Nb4AlSn (I422)

This crystal was derived from Ta4AlGe (I422; itself a constructed crystal) by replacing Ge by Sn, then replacing Ta by Nb.

How was it computed?
r2SCAN: meta-GGA DFT (our DFT code), gave the structure
HSE06: hybrid DFT (our DFT code), relaxed for itself
PBEsol: plane-wave DFT (our DFT code), relaxed for itself

Computing times, on virtual CPUs of a shared AMD EPYC server
Method | k-points | One run
r2SCAN (our DFT code) | 9×9×9 | 72 s on 1 CPU
PBEsol (our DFT code) | 9×9×9 | 42 s on 1 CPU
r2SCAN+SOC (our DFT code) | 9×9×9 | 2.4 min on 1 CPU
MS1 (VASP) | 9×9×9 | not given
HSE06 (our DFT code) | 7×7×7 | 86 s on 4 CPUs
PBEsol+DMFT (w2dynamics) | 10×10×10 | not given
One run is the wall time to compute the 6-atom cell from scratch, at fixed geometry with those k-points, plus any analysis of its bands, orbitals and charges, which differs between methods. DMFT's k-points and times are for primitive cells, which can have fewer atoms, and one run covers its bands and all the iterations of its loop.

HSE06 tends to make a metal's bands too wide and its moments too large, so a GGA is often nearer to measurement. The density of states is a broadened average over interpolated bands, and can be 20% or more from the value at the Fermi level itself.

Where are the atoms?
The crystal is tetragonal (I422). Its primitive cell in JSON:
{"lattice_angstrom": [[-3.1987, 3.1987, 2.7213], [3.1987, -3.1987, 2.7213], [3.1987, 3.1987, -2.7213]], "species": ["Al", "Sn", "Nb", "Nb", "Nb", "Nb"], "fractional": [[0.0, 0.0, 0.0], [0.5, 0.5, 0.0], [0.8982, 0.3982, 0.7965], [0.3982, 0.6018, 0.5], [0.6018, 0.1018, 0.2035], [0.1018, 0.8982, 0.5]]}

What is known of its stability?
At 0 K, PBEsol finds no imaginary vibration at the zone centre, though the machine-learned potential MACE-MPA-0 finds almost no stiffness against one strain.

What does the calculation predict?
Property | r2SCAN | HSE06 | PBEsol
Formation energy (eV/atom) | −0.080 | −0.102 | −0.051
Volume per atom (Å³) | 18.56 | 18.36 | 18.15
Bulk modulus (GPa) | 159 | 164 | 163
Density of states at E_F (states/eV per atom) | 0.84 | 0.66 | 0.89
Shear modulus (GPa) | 66 | n/a | 64
Debye temperature from elasticity (K) | 367 | n/a | 362

It has no band gap in r2SCAN, and the states at the Fermi level are mainly Nb d. It has none in HSE06 either. Dynamical mean-field theory (PBEsol+DMFT in w2dynamics; U = 3 eV and J = 0.48 eV on Nb d) describes the paramagnet at 600 K. Such results depend on U and J. The paramagnet is a Fermi liquid. It has a mass enhancement of 1.1 and no large unscreened d moment.